Relaxed structures: amorphous Fe67B21Co12

A learned potential made each cell by melting and quenching, and DFT then relaxed it at 0 K.

A cell of the glass, with its volume free (B20Co12Fe65), relaxed in r2SCAN:
97
Lattice="10.0211 0 0 0 10.0211 0 0 0 10.0211" pbc="T T T"
Co 1.877 2.292 0.048
B 0.164 9.137 0.077
Co 8.115 9.519 0.101
Fe 3.312 5.574 0.169
Fe 7.014 7.123 0.171
Fe 2.042 9.95 0.298
Fe 4.381 8.06 0.646
Fe 4.261 0.635 0.655
Fe 6.887 3.799 0.745
Fe 1.793 7.672 0.72
Fe 6.638 1.265 0.944
Fe 9.93 3.525 0.914
Fe 9.309 7.47 1.249
Fe 9.735 0.913 1.362
Fe 4.6 2.997 1.373
Fe 5.475 5.932 1.57
Fe 6.475 8.866 1.675
B 0.697 9.119 1.841
Fe 2.341 3.76 1.949
Fe 8.439 5.278 1.936
Fe 0.984 5.695 1.859
Fe 2.485 1.428 2.321
Fe 8.228 2.869 2.523
Fe 3.324 6.643 2.519
Fe 2.959 9.12 2.457
B 4.154 4.699 2.649
B 6.152 2.236 2.704
B 0.474 2.316 2.722
B 5.065 7.817 2.778
Fe 7.751 0.603 2.914
Fe 4.97 0.507 2.958
Fe 7.123 6.882 3.03
Fe 6.256 4.272 3.169
Co 8.937 8.712 3.175
Fe 1.229 7.751 3.375
Co 0.141 4.184 3.488
Co 0.715 0.263 3.584
Fe 4.239 2.869 3.866
Fe 9.48 6.374 3.9
Fe 2.563 4.948 4.058
Fe 4.983 6.041 4.326
Fe 6.394 8.813 4.288
Co 9.228 2.077 4.473
Fe 1.739 2.595 4.464
B 2.709 6.946 4.516
Co 4.068 8.414 4.483
Fe 2.927 0.571 4.727
Fe 6.513 1.585 4.713
B 8.086 7.679 4.699
Fe 7.705 5.23 4.96
B 4.924 0.242 5.081
Fe 8.319 9.95 5.276
B 7.851 3.038 5.649
Fe 5.936 3.713 5.56
Fe 1.124 6.105 5.559
B 1.699 4.157 5.817
Fe 1.922 8.523 5.817
Fe 9.746 4.002 5.932
Fe 0.529 0.612 6
B 5.338 7.736 6.023
Fe 9.663 8.117 6.031
Fe 3.66 4.189 6.204
Fe 3.573 6.7 6.352
Co 7.322 7.602 6.538
Fe 4.393 1.796 6.564
Fe 6.201 9.668 6.655
B 2.413 0.514 6.767
Fe 5.747 5.706 6.771
Fe 3.94 9.215 6.923
Co 9.071 2.044 7.007
Co 6.762 1.865 7.175
Fe 1.729 2.483 7.153
Fe 9.201 5.915 7.172
B 0.972 7.105 7.431
B 5.285 3.693 7.53
Fe 7.503 4.116 7.575
Fe 1.897 5.112 7.703
Fe 8.421 9.93 7.734
B 3.977 5.548 8.056
Fe 1.311 9.14 8.102
B 7.269 6.416 8.198
Fe 5.25 7.55 8.307
Co 3.257 1.022 8.515
Fe 10.018 3.73 8.494
Fe 2.795 7.334 8.548
B 7.186 8.368 8.472
Fe 9.217 7.788 8.661
Fe 3.475 3.52 8.784
Fe 0.22 1.086 8.918
B 3.714 9.149 9.03
Fe 5.832 9.919 8.98
Fe 5.557 2.395 9.119
Fe 5.695 5.071 9.201
Fe 8.185 2.241 9.435
Fe 0.598 6.039 9.434
Co 8.371 5.188 9.535
B 1.639 4.302 9.906

A cell of the glass, with its volume free (B22Co12Fe69), relaxed in r2SCAN:
103
Lattice="10.21 0 0 0 10.21 0 0 0 10.21" pbc="T T T"
Fe 9.126 1.975 0.145
B 1.572 5.066 0.29
Fe 5.974 6.721 0.354
B 1.102 2.121 0.522
Fe 8.046 5.123 0.472
Co 2.072 6.924 0.494
Fe 2.667 9.398 0.475
Co 4.783 2.432 0.775
Fe 10.113 4.012 0.766
B 7.256 8.621 0.761
Fe 6.858 0.666 0.912
B 4.108 0.51 1.003
Fe 10.022 6.51 1.147
Fe 0.633 0.209 1.157
Fe 2.528 3.516 1.214
Fe 3.949 5.47 1.231
Fe 5.246 8.978 1.246
B 3.732 7.659 1.39
Fe 9.195 8.679 1.583
Fe 2.612 1.309 2.078
B 6.23 2.514 2.124
Fe 6.083 4.684 2.108
Fe 7.674 6.875 2.129
Fe 1.268 8.316 2.3
Fe 8.972 0.825 2.391
Fe 8.191 3.174 2.404
B 9.175 5.071 2.418
Co 0.42 2.428 2.464
Co 1.155 5.101 2.495
Co 5.061 0.817 2.66
Fe 7.188 9.246 2.814
B 3.072 4.685 2.993
Co 2.889 6.754 2.973
Fe 5.326 7.236 2.959
Co 3.353 9.156 3.059
Fe 4.307 2.98 3.19
Fe 7.088 1.347 3.684
Fe 9.823 6.729 3.672
Fe 1.396 0.379 3.938
B 3.489 0.795 3.979
Fe 1.965 3.21 3.99
Fe 7.761 5.211 4.013
Fe 9.509 9.216 3.961
Fe 4.651 5.35 4.227
Fe 5.37 9.348 4.28
B 8.139 3.015 4.439
Fe 9.99 4.248 4.425
B 3.636 7.621 4.6
Fe 7.496 7.69 4.741
Fe 9.65 1.633 4.838
Fe 6.174 3.553 4.752
Fe 2.177 5.664 4.843
B 7.416 9.86 4.82
Fe 1.495 8.163 4.902
Fe 5.065 1.399 5.157
B 4.243 3.272 5.64
B 0.485 6.396 5.584
B 9.489 7.653 5.568
Co 2.747 1.793 5.662
Fe 3.443 9.533 5.749
Co 5.227 7.486 5.814
B 2.568 3.872 5.935
Fe 6.644 5.592 6.072
Fe 7.262 1.389 6.163
Fe 8.896 9.511 6.17
Fe 0.922 0.141 6.424
Fe 8.301 3.57 6.352
Co 9.104 5.701 6.546
Fe 4.123 5.181 6.628
Fe 0.78 2.805 6.692
Fe 6.234 9.474 6.673
Co 3.048 7.309 6.919
Fe 1.354 5.188 7.056
Fe 5.92 3.314 7.309
Fe 7.879 7.573 7.253
Fe 0.478 7.811 7.294
Fe 4.458 0.969 7.358
B 2.227 1.361 7.629
Fe 9.162 1.413 7.647
B 4.518 8.798 7.632
Fe 3.376 3.188 7.776
B 7.943 9.76 7.903
Fe 5.444 6.716 8.025
Fe 2.487 9.427 8.112
B 9.802 9.535 8.061
Fe 7.344 5.284 8.399
Fe 6.852 1.229 8.595
Fe 9.156 3.775 8.558
B 1.936 7.245 8.644
Fe 2.945 5.397 8.931
Co 0.776 0.798 9.015
B 4.981 2.317 8.968
Fe 1.331 3.404 9.063
Fe 0.181 5.902 9.063
Fe 6.457 8.787 9.079
Fe 4.783 0.062 9.392
Fe 3.937 7.801 9.434
Fe 5.068 4.482 9.451
Fe 2.957 1.599 9.659
Fe 8.389 7.371 9.676
Fe 0.523 8.481 9.715
Fe 8.669 9.914 9.798
Fe 6.937 3.1 10.096

A cell of the glass, with its volume free (B20Co12Fe65), relaxed in r2SCAN:
97
Lattice="10.0168 0 0 0 10.0168 0 0 0 10.0168" pbc="T T T"
B 4.153 1.651 0.322
Fe 3.939 9.576 0.525
B 0.284 7.517 0.566
Fe 1.372 9.306 0.677
B 9.888 0.802 0.929
B 2.055 5.083 0.854
Fe 8.858 9.039 0.859
Fe 4.538 7.388 1.133
Fe 6.038 1.113 1.197
Fe 1.986 1.547 1.23
Fe 3.569 3.466 1.19
B 7.356 2.761 1.331
Fe 9.539 2.815 1.288
Fe 9.983 5.519 1.356
Fe 2.201 7.093 1.42
Fe 7.654 4.779 1.737
Fe 5.245 5.233 1.796
B 7.071 9.41 1.779
Fe 7.013 7.225 1.982
Fe 8.259 0.981 2.203
Fe 1.365 3.801 2.304
Fe 4.106 1.274 2.541
Co 0.178 7.738 2.567
Fe 3.048 5.34 2.713
Fe 5.622 3.127 2.778
Fe 2.688 9.119 2.839
Fe 5.338 9.087 2.77
Fe 0.368 0.097 2.86
B 9.385 4.3 3.027
B 2.168 1.171 3.342
Fe 7.908 2.879 3.418
Co 8.1 8.829 3.442
Fe 4.604 6.97 3.509
B 2.21 7.167 3.552
Fe 6.658 5.302 3.783
Fe 0.317 2.379 3.854
Fe 0.799 5.637 3.886
Fe 6.438 0.955 3.977
Fe 2.982 3.02 3.975
B 4.623 4.78 4.045
Fe 8.639 6.532 4.008
B 6.673 7.403 4.257
B 4.75 2.135 4.648
Co 3.861 0.345 4.729
Fe 8.886 0.602 4.803
Fe 0.487 8.284 4.854
Co 1.495 0.557 5.147
Fe 8.863 4.102 5.136
Co 2.989 5.753 5.075
Fe 3.203 8.161 5.127
Fe 6.174 3.511 5.344
B 7.79 2.233 5.546
Fe 1.326 4.075 5.63
Co 5.319 6.141 5.591
Fe 5.499 8.633 5.595
B 9.8 5.867 5.707
Fe 7.837 8.661 5.873
Fe 3.978 3.911 6.139
Fe 7.57 5.785 6.118
Fe 5.947 1.18 6.262
Fe 9.813 2.197 6.439
Fe 1.407 6.786 6.598
Fe 3.549 1.58 6.689
Co 9.934 9.551 6.769
B 1.413 0.95 7.126
Fe 2.295 9.134 7.05
Fe 3.921 6.933 7.244
Fe 9.135 7.076 7.319
Fe 8.046 1.017 7.371
B 6.541 9.545 7.446
B 5.368 2.879 7.475
Fe 7.469 3.384 7.457
Co 1.699 2.834 7.601
Fe 9.732 4.704 7.555
Fe 2.536 5.01 7.712
Fe 5.493 4.976 7.81
Fe 6.558 7.391 7.773
Fe 4.563 9.188 7.823
B 7.659 5.521 8.191
B 9.376 2.753 8.44
Fe 8.264 9.072 8.539
Fe 5.597 1.159 8.744
Co 0.509 8.397 8.73
Fe 3.76 3.079 8.783
Fe 2.709 0.728 8.883
Fe 0.254 0.955 8.949
B 4.848 7.41 9.094
Co 2.774 7.855 9.092
Fe 1.007 6.069 9.216
Fe 8.482 4.244 9.634
Co 8.02 1.604 9.697
Fe 1.212 3.625 9.684
Fe 8.489 6.838 9.75
Fe 3.75 5.5 9.751
Co 6.302 6.044 9.822
Fe 5.891 3.422 9.929
Fe 6.314 8.847 9.907

A cell of the glass, with its volume free (B22Co12Fe69), relaxed in r2SCAN:
103
Lattice="10.2288 0 0 0 10.2288 0 0 0 10.2288" pbc="T T T"
Fe 2.277 7.727 0.11
B 4.622 0.766 0.242
Fe 4.355 2.897 0.168
B 4.736 7.612 0.42
Co 8.106 3.753 0.701
Fe 2.355 4.878 0.719
B 6.522 7.185 0.674
Fe 5.24 5.374 0.804
Fe 6.526 1.604 0.855
Fe 6.074 9.369 0.889
Co 8.67 0.208 0.962
Fe 2.559 1.443 0.954
Fe 3.617 9.375 1.146
Fe 0.079 2.384 1.355
Fe 8.331 7.862 1.468
Co 10.175 4.953 1.643
Fe 0.556 7.165 1.821
Fe 0.896 10.085 1.801
Fe 3.527 6.658 1.935
Fe 5.901 3.541 2.174
Fe 7.276 5.734 2.209
Fe 4.528 1.264 2.374
Co 3.556 3.658 2.361
B 1.471 3.778 2.384
Fe 8.187 2.198 2.517
B 8.576 4.216 2.634
Fe 5.723 7.531 2.683
B 2.752 0.148 2.822
Fe 2.205 8.364 2.92
Fe 7.296 9.99 2.891
B 6.356 1.781 3.24
Fe 1.79 1.906 3.166
Fe 9.481 8.703 3.335
Fe 1.854 5.607 3.358
Co 9.755 0.956 3.518
B 7.735 7.549 3.478
Fe 9.271 6.043 3.642
Fe 4.32 9.224 3.692
Fe 10.136 3.499 3.772
Fe 4.78 5.258 3.916
B 3.368 7.11 4.043
Co 7.242 3.764 4.125
B 5.508 0.539 4.174
Fe 1.298 10.006 4.471
Fe 2.748 3.673 4.626
Co 3.413 1.046 4.687
Fe 0.902 7.454 4.664
Fe 6.872 6.248 4.839
Fe 5.17 2.663 4.88
Fe 6.87 8.872 4.91
Fe 7.166 1.171 5.097
Co 4.918 7.583 5.294
Co 9.081 2.217 5.545
Fe 0.569 5.073 5.489
Fe 9.101 9.803 5.466
Fe 1.158 2.182 5.57
B 6.113 4.416 5.704
Co 8.603 4.565 5.734
Fe 2.941 5.962 5.74
Fe 8.86 7.207 5.846
Fe 2.798 8.479 5.821
B 4.224 4.218 6.056
B 0.736 8.998 6.34
Fe 4.951 10.059 6.253
Fe 2.293 0.358 6.65
B 5.818 1.586 6.655
Fe 5.145 5.857 6.708
Fe 3.816 2.36 7.049
Fe 1.097 6.972 7.001
Fe 7.177 2.99 7.08
Fe 1.991 4.079 7.136
Fe 6.615 8.014 7.088
Co 10.167 0.601 7.316
Fe 7.416 0.239 7.396
Fe 7.234 5.406 7.395
Fe 9.969 3.046 7.558
B 3.572 9.366 7.62
B 1.645 1.957 7.711
Fe 9.621 5.514 7.739
Fe 9.426 8.562 7.75
Fe 3.748 7.352 7.912
B 8.188 6.991 8.149
Fe 1.702 8.876 8.338
Fe 4.161 4.613 8.5
Fe 5.692 1.55 8.715
B 8.337 4.097 8.684
Fe 1.952 5.799 8.798
Fe 3.184 0.756 8.901
Fe 5.198 9.338 8.879
B 8.901 0.014 9.001
Fe 5.833 6.685 8.996
Fe 8.361 2.058 9.26
Fe 2.148 3.094 9.314
Fe 6.352 3.864 9.385
Fe 7.689 8.479 9.449
Fe 0.565 1.167 9.533
B 7.208 0.251 9.577
Fe 10.212 4.11 9.704
Fe 10.097 6.726 9.744
B 3.763 6.301 9.843
Co 7.894 5.853 9.908
Fe 10.211 9.02 10.081
B 1.893 9.866 10.178
